Relaxed surfaces of La2Pd4Zn5 (Fmmm)

Miller indices refer to the conventional cell with roughly a = 5.4 Å, b = 9.5 Å, c = 16.7 Å. A slab's termination, or an adsorbate's site, needn't be the most stable one. Unless it was free, the lattice is the bulk crystal's, which may come from another functional.

A (133) slab (20 La, 40 Pd and 50 Zn atoms), relaxed in r2SCAN:
110
Lattice="9.5204 0 0 4.7677 17.9198 0 0 0 27.8454" pbc="T T F"
Zn 1.223 1.987 8.218
Zn 7.356 7.802 8.403
Zn 9.604 16.738 8.432
Pd 3.329 3.23 8.847
Pd 5.678 12.197 8.883
La 4.544 6.01 9
La 6.829 14.933 9.018
Pd 7.37 17.895 9.047
Zn 9.491 0.03 9.163
Zn 10.597 4.403 9.15
Pd 5.078 8.782 9.159
Zn 2.489 9.057 9.182
Zn 12.981 13.347 9.199
La 7.543 2.863 9.285
La 9.932 11.853 9.306
Zn 4.795 1.242 9.418
Pd 8.38 5.744 9.428
Pd 9.45 8.897 9.394
Zn 7.209 10.214 9.376
Pd 10.797 14.75 9.432
Pd 11.723 17.776 9.438
Zn 10.652 6.79 10.27
Zn 13.073 15.77 10.282
Zn 4.8 3.521 10.855
Zn 7.159 12.465 10.87
Pd 3.4 7.749 11.185
Pd 5.829 16.736 11.161
La 2.103 1.799 11.328
Pd 2.586 4.851 11.262
La 4.46 10.772 11.277
Pd 4.957 13.824 11.322
Zn 9.504 4.697 11.513
La 7.398 7.647 11.533
Zn 11.87 13.7 11.527
Zn 8.362 0.208 11.564
Zn 10.732 9.16 11.573
La 9.749 16.599 11.567
Pd 6.944 4.571 11.697
Pd 9.318 13.53 11.684
Pd 6.081 1.531 11.769
Pd 8.474 10.491 11.758
Zn 4.772 5.84 12.158
Zn 7.152 14.81 12.165
Zn 8.322 2.57 12.719
Zn 10.709 11.533 12.719
Zn 4.748 8.243 13.319
Zn 7.116 17.19 13.348
Pd 1.046 3.601 13.566
Pd 3.429 12.563 13.551
Pd 2.572 9.554 13.741
Pd 0.179 0.597 13.755
La 2.028 6.538 13.756
La 4.403 15.499 13.771
Zn 7.134 0.454 13.917
Zn 8.328 4.935 13.923
Zn 9.523 9.416 13.929
Zn 10.712 13.895 13.923
Pd 4.564 0.316 14.105
La 5.109 3.332 14.09
Pd 6.957 9.273 14.091
La 7.501 12.291 14.075
Pd 6.091 6.269 14.28
Pd 8.475 15.227 14.294
Zn 2.389 1.627 14.526
Zn 4.788 10.599 14.497
Zn 8.335 7.3 15.126
Zn 10.716 16.256 15.126
Zn 2.365 4.029 15.688
Zn 4.752 12.98 15.681
Pd 9.713 5.299 16.148
Pd 10.576 8.339 16.077
Pd 12.95 17.298 16.087
Pd 12.106 14.259 16.162
Zn 5.925 0.71 16.272
La 9.259 2.223 16.312
Zn 7.153 5.173 16.332
Zn 8.295 9.662 16.281
La 11.676 11.191 16.279
Zn 9.554 14.09 16.319
La 5.034 8.07 16.517
Pd 6.947 13.966 16.523
Pd 4.551 5.019 16.583
La 7.445 17.018 16.569
Pd 3.736 2.121 16.66
Pd 6.076 11.054 16.684
Zn 2.337 6.349 16.99
Zn 4.745 15.325 16.975
Zn 6.005 3.08 17.575
Zn 8.352 12.02 17.563
Pd 8.277 4.126 18.418
Zn 2.341 8.628 18.428
Pd 9.702 10.013 18.407
Pd 10.628 13.04 18.413
Pd 7.207 0.973 18.451
La 11.493 15.937 18.539
Zn 4.695 17.576 18.47
La 9.114 7.007 18.561
Zn 8.444 14.443 18.646
Zn 4.647 0.813 18.663
Pd 2.058 1.087 18.687
Zn 6.06 5.467 18.695
Zn 7.166 9.84 18.682
La 2.592 3.86 18.845
Pd 4.534 9.894 18.798
La 5.075 12.857 18.827
Pd 3.808 6.64 18.998
Pd 6.226 15.592 18.962
Zn 9.301 2.067 19.442
Zn 11.821 11.052 19.413
Zn 5.913 7.883 19.627

A (012) slab (16 La, 32 Pd and 40 Zn atoms), relaxed in r2SCAN:
88
Lattice="5.3027 0 0 0 25.1972 0 0 0 28.1075" pbc="T T F"
Zn 0 0.034 7.998
Pd 0 16.571 8.519
Pd 2.651 3.985 8.612
Pd 0 22.811 8.905
La 2.651 17.701 9.134
Zn 1.305 20.617 9.08
Zn 3.998 20.617 9.08
La 0 5.161 9.332
Zn 1.328 1.945 9.405
Zn 3.974 1.945 9.405
Zn 1.31 14.587 9.356
Zn 3.993 14.587 9.356
Zn 1.321 8.173 9.5
Zn 3.982 8.173 9.5
La 0 11.326 9.462
La 2.651 23.622 9.624
Pd 2.651 10.198 10.255
Pd 0 18.743 10.322
Pd 2.651 12.828 10.434
Pd 2.651 6.174 10.519
Pd 0 25.172 10.47
Zn 0 16.188 11.035
Zn 2.651 3.648 11.076
Pd 2.651 19.961 11.227
Pd 2.651 1.12 11.536
Pd 0 13.631 11.527
Pd 0 7.267 11.557
La 0 21.401 12.003
Zn 1.343 11.545 12.326
Zn 3.96 11.545 12.326
Zn 1.35 17.979 12.416
Zn 3.953 17.979 12.416
Zn 1.347 24.323 12.456
Zn 3.956 24.323 12.456
La 2.651 8.53 12.566
Zn 1.305 5.349 12.682
Zn 3.998 5.349 12.682
La 0 2.052 12.777
La 2.651 14.611 12.842
Pd 2.651 22.268 13.208
Pd 0 9.695 13.543
Pd 2.651 3.323 13.597
Pd 0 15.96 13.577
Zn 2.651 19.816 13.868
Zn 0 7.194 14.239
Pd 2.651 11.05 14.53
Pd 0 23.687 14.51
Pd 2.651 17.315 14.565
Pd 0 4.742 14.899
La 0 12.399 15.265
La 2.651 24.958 15.331
Zn 1.346 21.661 15.425
Zn 3.956 21.661 15.425
La 0 18.48 15.541
Zn 1.304 2.687 15.652
Zn 3.999 2.687 15.652
Zn 1.302 9.031 15.691
Zn 4.001 9.031 15.691
Zn 1.309 15.465 15.781
Zn 3.994 15.465 15.781
La 2.651 5.609 16.105
Pd 0 0.693 16.571
Pd 2.651 13.379 16.58
Pd 2.651 19.743 16.55
Pd 0 7.049 16.88
Zn 0 23.362 17.031
Zn 2.651 10.822 17.072
Pd 2.651 1.838 17.638
Pd 0 20.836 17.588
Pd 0 14.182 17.674
Pd 2.651 8.267 17.785
Pd 0 16.812 17.853
La 0 3.388 18.483
La 2.651 15.684 18.646
Zn 1.331 18.837 18.608
Zn 3.972 18.837 18.608
Zn 1.323 25.065 18.702
Zn 3.98 25.065 18.702
Zn 1.342 12.423 18.751
Zn 3.961 12.423 18.751
La 2.651 21.849 18.776
Zn 1.347 6.393 19.028
Zn 3.956 6.393 19.028
La 0 9.309 18.973
Pd 2.651 4.199 19.202
Pd 0 23.025 19.495
Pd 2.651 10.439 19.589
Zn 2.651 1.778 20.109

A (131) slab (16 La, 32 Pd and 40 Zn atoms), relaxed in r2SCAN:
88
Lattice="9.2716 0 0 -4.7224 16.7092 0 0 0 26.3928" pbc="T T F"
Zn -4.442 15.834 8.046
Zn -0.127 15.824 8.12
Zn 0.104 11.736 8.442
Zn 7.074 3.332 8.469
Pd 8.576 1.297 8.941
La 2.442 1.543 8.9
La 4.724 9.952 8.935
Pd 5.505 1.409 8.991
Pd 1.513 9.67 9.012
Pd -1.5 9.9 9.087
Zn -0.092 7.649 9.201
Zn 2.287 15.972 9.201
Pd 3.929 13.992 9.519
Zn 0.145 3.62 9.639
Pd 1.57 5.7 9.599
Zn 2.415 11.985 9.616
La -2.312 13.678 9.592
Pd 0.71 13.922 9.633
La 4.673 5.339 9.658
Pd 7.703 5.51 9.701
Zn 6.896 7.872 10.407
Zn 2.416 7.872 10.503
Zn 4.612 16.226 10.644
Zn 0.019 16.269 10.631
Zn 2.369 3.832 11.123
Zn 4.653 12.202 11.167
La 7.004 2.199 11.43
Pd 6.19 10.181 11.445
La 0.016 10.556 11.412
Pd 3.916 1.836 11.455
Pd 0.792 1.87 11.543
Pd 3.1 10.217 11.505
Zn 4.64 8.115 11.846
Zn -2.375 16.475 11.894
Pd 6.191 6.036 12.106
Pd -0.799 14.393 12.133
La 0.024 5.732 12.211
La 2.283 14.087 12.234
Pd 3.079 6.055 12.292
Pd -3.936 14.405 12.339
Zn 4.628 4.039 12.544
Zn -2.361 12.405 12.528
Zn 4.62 0.013 13.237
Zn 9.253 0.001 13.222
Zn -2.346 8.342 13.156
Zn 2.294 8.353 13.17
Zn 6.919 4.315 13.848
Zn -0.087 12.659 13.865
Pd 8.467 2.3 14.101
Pd 1.488 10.659 14.054
La 2.25 2.623 14.181
La 4.541 10.977 14.159
Pd 5.355 2.319 14.287
Pd -1.649 10.67 14.26
Zn 6.907 0.239 14.547
Zn -0.073 8.588 14.499
Pd -1.641 6.519 14.938
Pd 1.483 6.485 14.85
Pd 3.723 14.847 14.888
Pd 0.634 14.883 14.948
La 4.542 6.156 14.963
La -2.464 14.508 14.981
Zn 2.171 12.862 15.225
Zn -0.095 4.522 15.27
Zn 2.212 8.838 15.748
Zn -2.467 8.795 15.762
Zn 9.13 0.482 15.889
Zn 4.65 0.483 15.986
Pd 3.843 2.844 16.691
La 6.873 3.015 16.735
Pd 0.705 2.655 16.794
Zn 2.13 4.735 16.754
Pd 6.114 11.142 16.76
La -0.136 11.386 16.801
Zn 4.408 13.079 16.777
Pd 2.894 11.072 16.874
Zn 2.366 0.706 17.192
Zn 4.536 9.091 17.192
Pd -0.948 15.164 17.306
Pd 6.041 6.945 17.401
Pd -3.961 15.393 17.381
La -0.167 6.811 17.493
Pd 2.97 7.058 17.452
La 2.1 15.112 17.458
Zn 4.472 5.022 17.924
Zn -2.552 13.328 17.951
Zn -2.321 9.24 18.273
Zn 1.994 9.23 18.346

A (102) slab (20 La, 40 Pd and 50 Zn atoms), relaxed in r2SCAN:
110
Lattice="10.8976 0 0 -2.5671 17.1386 0 0 0 26.789" pbc="T T F"
Zn -2.556 17.132 8.148
Zn 8.165 3.999 8.812
Zn -0.593 8.333 8.842
Zn 1.435 12.427 8.832
Zn 3.524 16.808 8.798
La 7.087 7.182 8.918
La 0.38 15.671 8.856
Zn 1.611 1.771 9.009
Zn 7.951 14.764 9.016
Pd 4.219 1.391 9.058
Pd 9.909 2.145 9.056
Pd 5.646 4.437 9.062
Zn 3.762 6.259 9.083
Pd 1.942 8.05 9.107
Pd 8.364 9.98 9.071
Zn 5.76 10.324 9.097
Pd 3.227 10.618 9.107
Pd -1.051 12.926 9.062
Pd 6.05 16.569 9.057
La 0.244 5.225 9.186
La 4.393 13.707 9.174
Zn 3.359 3.644 9.905
Zn 7.535 12.251 9.915
La 6.506 2.132 10.841
La -0.283 10.734 10.946
Pd 1.118 3.146 11.147
Pd 7.678 5.254 11.069
Pd 8.974 7.868 11.075
Pd 0.965 13.783 11.056
Pd 2.22 16.424 11.053
Zn 2.917 1.181 11.21
Zn 9.473 3.426 11.18
Pd 2.381 5.705 11.207
Zn 0.632 7.607 11.197
Pd 5.318 11.751 11.22
Zn 2.745 11.938 11.188
Zn -1.689 14.092 11.222
Pd 6.55 14.32 11.153
Zn 4.758 16.14 11.175
La 10.334 0.275 11.348
Zn 5.035 5.514 11.254
Zn 7.121 9.783 11.265
La 3.631 8.828 11.365
Zn 0.021 15.865 12.309
Zn 6.776 7.315 12.355
La 3.041 14.393 13.247
Pd 6.89 0.299 13.316
Pd 8.184 2.956 13.322
La 9.783 5.856 13.255
Zn 4.259 0.568 13.365
Pd 1.629 0.857 13.429
Zn -0.128 2.76 13.374
Zn 6.349 4.859 13.395
Zn 1.929 6.959 13.415
Pd 0.172 8.862 13.36
Zn 8.44 9.15 13.424
Zn 4.048 11.319 13.415
Pd 1.472 11.537 13.354
Zn -0.383 13.429 13.395
Pd -2.238 15.32 13.435
Zn 6.084 15.538 13.374
La 2.915 3.863 13.534
Pd 4.515 6.762 13.467
Pd 5.808 9.42 13.473
La 7.091 12.464 13.542
Zn 5.922 2.404 14.434
Zn -0.788 10.992 14.48
La 9.068 0.891 15.424
La 2.364 9.444 15.441
Zn 7.663 4.204 15.535
Zn 3.01 17.074 15.524
Zn 1.169 2.111 15.592
Pd -0.58 4.014 15.582
Zn 3.226 6.293 15.609
Pd 0.683 6.572 15.642
Zn -1.116 8.538 15.579
Zn 5.373 10.717 15.614
Pd 3.582 12.537 15.636
Zn 0.923 12.765 15.567
Zn 7.386 14.919 15.601
Pd 4.814 15.106 15.569
Pd 3.724 1.851 15.714
Pd 5.021 4.465 15.72
Pd 7.912 10.433 15.736
Pd -1.731 13.074 15.733
La -0.483 16.123 15.843
La 6.192 7.587 15.948
Zn 9.34 6.074 16.884
Zn 2.596 14.606 16.874
La 1.557 4.494 17.603
La 5.738 13.15 17.615
Pd -0.141 1.669 17.682
Zn 8.936 3.459 17.706
Pd 7.052 5.281 17.727
Pd 2.789 7.574 17.733
Pd 8.479 8.328 17.731
Pd 4.082 10.289 17.732
Pd 0.285 13.931 17.727
Pd 6.905 16.239 17.682
Zn 4.372 16.533 17.692
Pd 1.768 16.877 17.718
Zn 0.19 7.948 17.78
Zn 2.18 12.093 17.773
Zn 2.394 1.385 17.947
La 5.612 2.536 17.871
La -1.146 11.186 17.933
Zn 4.534 5.719 17.977
Zn 6.607 10.049 17.991
Zn 8.697 14.43 17.957
Zn 1.79 9.725 18.641

A (131) slab (8 La, 16 Pd and 20 Zn atoms), relaxed in r2SCAN with the first 18 atoms held:
44
Lattice="8.6587 0 0 -2.4356 8.946 0 0 0 26.3928" pbc="T T F"
Pd 5.041 2.926 11.445
La 3.942 5.788 11.462
Pd 3.417 8.807 11.577
Zn 7.441 1.936 11.852
Pd 0.371 4.012 12.128
La -0.155 7.03 12.243
Pd 1.182 0.947 12.26
Zn 2.706 3.004 12.524
Zn 6.629 4.072 13.196
Zn 5.411 8.545 13.196
Zn 1.894 5.141 13.868
La 4.754 1.115 14.15
Pd 3.417 7.198 14.133
Pd 4.229 4.133 14.265
Zn 5.817 6.209 14.54
Pd -1.253 8.284 14.816
La 0.657 2.357 14.931
Pd -0.441 5.219 14.948
Zn 8.627 0.055 8.038
Zn 2.721 5.595 8.481
La 5.695 1.556 8.908
Pd 4.349 7.512 8.94
Pd 4.919 4.531 9.088
Zn 6.727 6.441 9.15
Pd -0.484 8.605 9.536
La 1.464 2.736 9.618
Pd 0.476 5.612 9.724
Zn 1.891 7.75 9.672
Zn 7.093 4.186 10.417
Zn 5.84 8.72 10.609
Zn 3.529 0.883 11.136
Zn 1.059 7.271 15.236
Zn 6.226 3.87 15.797
Zn 4.991 8.292 15.888
Zn 2.729 0.458 16.731
Pd 4.142 2.606 16.785
La 3.158 5.497 16.778
Pd 2.64 8.514 16.769
Zn 6.558 1.596 17.21
Pd 0.289 0.697 17.365
Pd -0.432 3.649 17.408
La -1.128 6.646 17.457
Zn 1.847 2.669 17.905
Zn 5.783 3.895 18.294

A (112) slab (12 La, 24 Pd and 30 Zn atoms), relaxed in r2SCAN:
66
Lattice="5.4521 0 0 -0.2946 18.9116 0 0 0 27.4288" pbc="T T F"
La 0.007 4.993 8.076
Pd -0.109 10.509 8.492
Zn 0.008 13.057 8.527
Pd 1.16 15.351 8.499
Zn 2.726 3.52 8.682
Zn 1.322 8.337 8.741
Zn 3.929 8.279 8.765
Zn 1.102 17.857 8.789
Pd 2.584 6.074 9.073
Pd 1.295 1.516 9.158
La 2.605 11.442 9.438
La 3.873 15.684 9.792
Pd 4.134 2.185 10.295
Pd -0.025 6.752 10.309
Zn 5.425 0.036 10.739
Zn 5.29 9.397 10.728
Zn 1.171 14.178 10.68
Zn 2.7 0.063 10.751
Zn 3.989 4.696 10.759
Pd 5.168 12.096 10.971
Pd 1.004 16.753 11.173
La 1.268 3.193 11.544
La 2.573 7.385 11.854
Pd 2.574 12.762 12.236
Pd 3.808 17.435 12.313
Zn 5.293 5.866 12.726
Zn 1.125 10.615 12.666
Zn 3.892 10.615 12.677
Zn 2.457 15.298 12.708
Zn 4.014 1.138 12.763
Pd 3.889 3.729 13.112
Pd 5.189 8.417 13.101
La 5.171 13.81 13.509
La 0.981 17.963 13.919
Pd 1.258 4.444 14.328
Pd 2.558 9.132 14.317
Zn 1.154 6.996 14.703
Zn 2.433 11.723 14.665
Zn 3.695 16.476 14.721
Zn 2.555 2.246 14.751
Zn 5.322 2.246 14.763
Pd 2.344 14.338 15.116
Pd 3.873 0.1 15.193
La 3.874 5.477 15.575
La 5.179 9.669 15.884
Pd 5.148 15.02 16.256
Pd 1.279 0.765 16.458
Zn 1.157 3.464 16.701
Zn 2.458 8.166 16.669
Zn 1.022 12.826 16.689
Zn 3.747 12.798 16.678
Zn 4.982 17.595 16.749
Pd 1.02 6.11 17.119
Pd 2.312 10.676 17.134
La 2.279 16.089 17.637
La 3.842 1.419 17.991
Pd 5.151 11.345 18.271
Pd 3.863 6.787 18.356
Zn 5.051 13.916 18.639
Zn 5.124 4.525 18.687
Zn 2.518 4.582 18.663
Zn 3.72 9.341 18.747
Pd 1.104 2.352 18.937
Pd 4.992 16.422 18.93
Zn 0.692 18.716 18.901
La 0.988 7.869 19.353

A (012) slab (8 La, 16 Pd and 20 Zn atoms), relaxed in r2SCAN with the first 19 atoms held:
44
Lattice="5.3027 0 0 2.6514 12.5986 0 0 0 27.563" pbc="T T F"
Pd 2.651 1.09 11.533
Pd 5.303 7.434 11.481
La 2.651 8.773 12.242
Zn 1.326 5.404 12.495
Zn 3.977 5.404 12.495
Zn 3.977 11.704 12.495
Zn 6.628 11.704 12.495
La 5.303 2.035 12.749
Pd 2.651 3.374 13.509
Pd 5.303 9.718 13.457
Zn 5.303 7.206 14.054
Pd 2.651 11.037 14.598
Pd 5.303 4.693 14.65
La 5.303 12.376 15.359
Zn 1.326 2.708 15.612
Zn 3.977 2.708 15.612
Zn 3.977 9.007 15.612
Zn 6.628 9.007 15.612
La 2.651 5.638 15.866
Zn 2.651 12.541 8.02
Pd 2.651 3.892 8.527
Pd 2.651 10.159 8.999
La 5.303 5.079 9.25
Zn 3.971 7.996 9.258
Zn 6.634 7.996 9.258
Zn 1.326 1.878 9.385
Zn 3.977 1.878 9.385
La 5.303 10.98 9.692
Pd 2.651 6.113 10.385
Pd 2.651 12.536 10.496
Zn 2.651 3.597 10.994
Pd 5.303 0.72 16.572
Pd 5.303 7.064 16.708
Zn 2.651 10.771 17.104
Pd 2.651 1.649 17.646
Pd 2.651 8.232 17.753
Pd 2.651 4.208 18.322
La 5.303 3.084 18.552
Zn 3.981 12.426 18.736
Zn 6.625 12.426 18.736
Zn 3.979 6.303 18.848
Zn 6.627 6.303 18.848
La 5.303 9.256 18.906
Pd 2.651 10.436 19.586

A (133) slab (10 La, 20 Pd and 25 Zn atoms), relaxed in r2SCAN with the first 19 atoms held:
55
Lattice="9.2716 0 0 -2.4478 9.2004 0 0 0 27.2351" pbc="T T F"
Zn 2.275 7.99 11.482
Zn 6.91 7.99 11.482
La 0 5.238 11.638
Pd 3.051 5.538 11.712
Pd 6.221 5.478 11.831
Zn 2.361 3.087 12.092
Zn 4.636 7.385 12.702
Zn 0.087 2.482 13.312
Pd 5.498 0.091 13.573
Pd 8.669 0.032 13.693
La 2.448 0.331 13.766
Zn 2.361 6.78 13.923
Zn 6.997 6.78 13.923
La 4.722 4.028 14.079
Pd 7.773 4.327 14.153
Pd 1.672 4.268 14.272
Zn 7.084 1.877 14.533
Zn 0.087 6.174 15.143
Zn 4.809 1.272 15.753
Zn 7.015 0.629 8.194
Zn -0.104 4.946 8.47
Pd 5.314 2.377 8.854
Pd 8.585 2.492 9.02
La 2.305 2.748 8.975
Zn 2.281 9.097 9.123
Zn 6.785 9.146 9.117
La 4.549 6.535 9.282
Pd 1.527 6.61 9.437
Pd -1.648 6.747 9.397
Zn 6.838 4.316 9.468
Zn -0.047 8.586 10.212
Zn 4.617 3.739 10.848
Pd 0.852 1.295 11.138
Pd 3.91 1.248 11.252
La 6.986 1.553 11.323
Pd -1.501 8.095 16.071
Pd 1.666 8.046 16.157
Zn 2.439 5.603 16.322
Zn 7.081 5.569 16.29
La 4.755 8.38 16.306
La 0.189 2.815 16.572
Pd 3.261 3.131 16.559
Pd 6.293 3.09 16.665
Zn 2.522 0.65 16.981
Zn 4.773 5.03 17.54
Pd 3.177 6.921 18.42
Zn 0.35 0.04 18.475
Pd 6.473 6.735 18.46
La 0.18 7.027 18.538
Pd 7.668 1.713 18.683
Zn 7.289 4.297 18.679
Zn 2.413 4.449 18.667
La 4.831 1.549 18.87
Pd 1.923 1.993 18.988
Zn 4.87 8.476 19.444

A (131) slab (8 La, 16 Pd and 20 Zn atoms), relaxed in r2SCAN with the first 19 atoms held:
44
Lattice="8.6587 0 0 -2.4356 8.946 0 0 0 25.7207" pbc="T T F"
Zn 4.329 1.268 11.18
Pd 5.852 3.326 11.445
La 4.754 6.189 11.462
Pd 6.664 0.261 11.577
Zn -0.406 2.337 11.852
Pd 1.182 4.412 12.128
La 0.657 7.431 12.243
Pd 1.994 1.347 12.26
Zn 3.517 3.405 12.524
Zn 0 0 13.196
Zn -1.218 4.473 13.196
Zn 2.706 5.541 13.868
La 5.566 1.515 14.15
Pd 4.229 7.599 14.133
Pd 5.041 4.534 14.265
Zn 6.629 6.609 14.54
Pd -0.441 8.685 14.816
La 1.469 2.757 14.931
Pd 0.371 5.62 14.948
Zn 0.761 0.487 8.036
Zn -0.368 4.655 8.092
Zn 3.569 5.94 8.475
La 6.48 1.932 8.889
Pd 5.138 7.916 8.933
Pd 5.838 4.931 8.984
Zn -1.132 6.946 9.169
Pd 2.778 0.096 9.522
La 2.279 3.107 9.591
Pd 1.265 5.968 9.599
Zn 2.686 8.112 9.678
Zn 0.425 0.177 10.607
Zn -0.815 4.682 10.591
Zn 1.881 7.679 15.244
Zn 5.793 8.684 15.895
Zn 6.975 4.374 15.982
Zn 3.522 0.818 16.725
Pd 4.937 2.954 16.674
La 3.941 5.851 16.734
Pd 3.463 8.936 16.783
Zn 7.361 2.092 17.193
Pd 0.481 4.037 17.313
Pd 1.07 1.085 17.37
La -0.295 7.017 17.429
Zn 2.695 2.995 17.898

A (110) slab (10 La, 20 Pd and 25 Zn atoms), relaxed in r2SCAN:
55
Lattice="5.4521 0 0 0 16.4855 0 0 0 26.3756" pbc="T T F"
Pd 4.322 2.166 8.163
Pd 4.322 14.32 8.163
Zn 0.181 0 8.467
Zn 2.95 0 8.537
Zn 2.751 4.057 8.501
Zn 2.751 12.428 8.501
Zn 2.879 8.243 8.642
La 5.445 5.848 8.671
La 5.445 10.637 8.671
Pd 1.481 2.032 9.278
Pd 1.481 14.453 9.278
Pd 2.809 6.102 10.029
Pd 2.809 10.384 10.029
Zn 1.52 0 10.88
La 4.216 2.376 10.884
Zn 1.442 4.084 10.874
Zn 1.437 8.243 10.891
Zn 4.123 8.243 10.944
Zn 1.442 12.401 10.874
La 4.216 14.109 10.884
Pd 0.008 6.113 11.529
Pd 0.008 10.372 11.529
Pd 1.554 2.089 12.448
Pd 1.554 14.397 12.448
Zn 0.147 0 13.188
Zn 2.873 0 13.188
Zn 0.147 4.136 13.188
La 2.873 5.919 13.188
Zn 0.147 8.243 13.188
La 2.873 10.567 13.188
Zn 0.147 12.349 13.188
Pd 4.193 2.089 13.928
Pd 4.193 14.397 13.928
Pd 0.287 6.113 14.847
Pd 0.287 10.372 14.847
Zn 1.623 8.243 15.431
Zn 4.227 0 15.496
La 1.531 2.376 15.492
Zn 4.305 4.084 15.502
Zn 4.31 8.243 15.484
Zn 4.305 12.401 15.502
La 1.531 14.109 15.492
Pd 2.937 6.102 16.347
Pd 2.937 10.384 16.347
Pd 4.266 2.032 17.097
Pd 4.266 14.453 17.097
La 0.302 5.848 17.705
Zn 2.868 8.243 17.734
La 0.302 10.637 17.705
Zn 2.797 0 17.839
Zn 0.114 0 17.909
Zn 2.995 4.057 17.874
Zn 2.995 12.428 17.874
Pd 1.424 2.166 18.213
Pd 1.424 14.32 18.213

A (117) slab (20 La, 40 Pd and 50 Zn atoms), relaxed in r2SCAN:
110
Lattice="5.4521 0 0 -3.7572 36.3835 0 0 0 26.1372" pbc="T T F"
Zn 1.609 36.196 7.979
Zn -0.952 36.255 8.033
Zn 1.508 7.936 8.371
Zn -0.409 26.139 8.445
Pd 2.757 5.687 8.496
Pd 2.37 12.302 8.62
Pd 0.802 23.864 8.569
Pd 0.451 30.498 8.669
La -0.258 10.921 8.911
La 1.286 3.176 8.96
La -2.18 29.108 8.982
Zn -2.339 34.304 8.99
Zn -0.526 16.238 9.101
La -0.63 21.367 9.058
Zn -0.125 6.099 9.226
Zn -2.054 24.301 9.277
Pd 4.153 1.597 9.355
Pd 2.344 19.851 9.585
Pd 2.541 9.738 9.784
Zn 0.996 14.011 9.899
Zn 3.766 14.026 9.932
Pd 0.623 27.935 9.856
Zn -0.896 32.25 9.919
Pd 1.29 0.364 10.015
Pd -0.591 18.561 10.019
Zn 1.818 32.258 9.972
Zn 3.984 4.041 10.231
Zn 2.049 22.286 10.31
Pd -0.163 8.419 10.404
Pd -2.088 26.614 10.476
La 2.619 6.867 11.028
La 2.294 17.245 11
La 0.385 35.375 11.014
Zn 2.496 12.028 11.095
La 0.694 25.069 11.109
Zn 0.56 30.237 11.145
Zn 2.745 1.89 11.447
Pd -0.274 15.579 11.54
Zn 0.77 20.084 11.529
Pd -2.207 33.815 11.497
Pd -0.025 5.517 11.806
Pd -1.944 23.736 11.876
Zn 1.167 9.967 12.032
Zn 3.934 9.966 11.992
Pd 2.331 14.422 12.113
Zn -0.762 28.175 12.098
Zn 2.007 28.167 12.065
Pd 0.398 32.603 12.19
Pd 2.61 4.214 12.467
Zn -0.411 17.965 12.524
Pd 0.677 22.41 12.528
Zn -2.32 36.167 12.511
La -0.004 2.666 12.938
Zn -0.123 7.855 13.029
La -1.946 20.881 12.999
La -0.227 13.041 13.139
Zn -2.05 26.067 13.108
La -2.169 31.256 13.199
Pd 2.601 11.512 13.609
Zn 3.69 15.958 13.613
Zn 1.842 34.139 13.626
Pd 0.669 29.708 13.67
Pd 2.88 1.319 13.947
Zn 4.041 5.748 14.039
Pd 0.948 19.5 14.024
Zn 1.272 5.756 14.073
Zn -0.655 23.956 14.146
Zn 2.112 23.956 14.105
Pd -0.229 10.186 14.261
Pd -2.148 28.406 14.331
Pd 0.034 0.107 14.64
Zn 2.509 13.838 14.608
Pd 3.553 18.343 14.597
Zn 0.534 32.032 14.69
Zn 2.719 3.685 14.992
La 2.585 8.853 15.028
Zn 0.783 21.895 15.042
La 0.985 16.677 15.137
La 0.659 27.055 15.109
La -0.863 34.931 15.123
Pd -0.085 7.308 15.661
Pd -2.01 25.503 15.733
Zn 1.23 11.637 15.828
Zn -0.705 29.882 15.906
Pd -1.582 15.362 16.118
Pd -3.463 33.559 16.122
Zn 1.461 1.665 16.166
Zn 4.175 1.673 16.218
Zn -0.487 19.897 16.205
Zn 2.283 19.912 16.238
Pd 2.656 5.987 16.282
Pd 0.738 24.184 16.353
Pd 0.935 14.071 16.552
Pd -0.874 32.325 16.783
Zn -0.119 9.621 16.86
Zn -2.048 27.823 16.911
Zn -1.648 17.685 17.036
La 3.909 12.555 17.08
Zn -3.592 36.002 17.148
La 0.006 4.815 17.155
La -1.915 23.002 17.226
La 1.993 30.746 17.177
Pd 2.828 3.424 17.468
Pd 0.909 21.621 17.517
Pd 2.477 10.058 17.568
Pd 0.522 28.236 17.642
Zn 3.688 7.784 17.693
Zn 1.77 25.986 17.766
Zn 0.473 34.051 18.104
Zn -2.087 34.11 18.159

A (103) slab (12 La, 24 Pd and 30 Zn atoms), relaxed in r2SCAN:
66
Lattice="9.528 0 0 0 11.4547 0 0 0 27.0874" pbc="T T F"
Zn 2.684 1.039 7.931
Pd 2.029 10.126 8.17
Zn 2.054 7.581 8.647
Zn 7.202 7.502 8.728
La 4.707 9.623 8.749
Pd 9.308 8.91 8.989
Zn 4.754 2.028 9.076
La 4.675 5.304 9.095
Pd 1.537 5.196 9.337
Pd 7.831 5.136 9.35
Zn 7.005 2.723 9.84
Zn 2.399 2.789 9.79
La 9.454 0.17 10.302
Pd 3.228 0.272 10.321
Pd 6.167 0.268 10.296
Zn 9.471 3.57 10.536
Zn 2.125 9.353 10.633
Zn 7.256 9.386 10.602
Pd 3.226 7.039 10.999
La 9.44 7.001 11.046
Pd 6.161 7.049 11.079
Zn 2.364 4.582 11.667
Zn 7.024 4.564 11.68
Pd 1.428 2.168 12.145
Pd 8.027 2.164 12.176
La 4.713 1.963 12.358
Zn 4.686 5.558 12.577
Zn 2.248 11.245 12.598
Zn 7.168 11.23 12.588
La 4.696 9.119 12.75
Pd 1.43 8.849 13.03
Pd 7.945 8.834 13.04
Zn 2.305 6.452 13.526
Zn 7.069 6.435 13.561
Pd 3.181 4.054 14.048
Pd 6.194 4.039 14.058
La 9.46 3.769 14.338
Zn 7.012 1.642 14.489
Zn 2.404 1.658 14.499
Zn 9.449 7.33 14.511
La 9.477 10.925 14.73
Pd 3.263 10.723 14.911
Pd 6.192 10.72 14.942
Zn 2.26 8.324 15.408
Zn 7.128 8.305 15.421
Pd 1.397 5.839 16.008
La 4.676 5.887 16.041
Pd 7.99 5.849 16.089
Zn 2.492 3.502 16.485
Zn 6.889 3.534 16.455
Zn 4.708 9.318 16.551
Pd 1.403 1.165 16.791
Pd 7.992 1.161 16.766
La 4.69 1.263 16.785
Zn 2.241 10.165 17.248
Zn 7.163 10.098 17.297
Pd 3.067 7.752 17.737
Pd 6.301 7.692 17.751
La 9.439 7.583 17.993
Zn 9.518 10.86 18.011
Pd 4.544 3.977 18.099
La 9.47 3.265 18.338
Zn 6.818 5.307 18.44
Zn 2.438 5.386 18.36
Pd 6.793 2.762 18.918
Zn 7.448 0.394 19.156
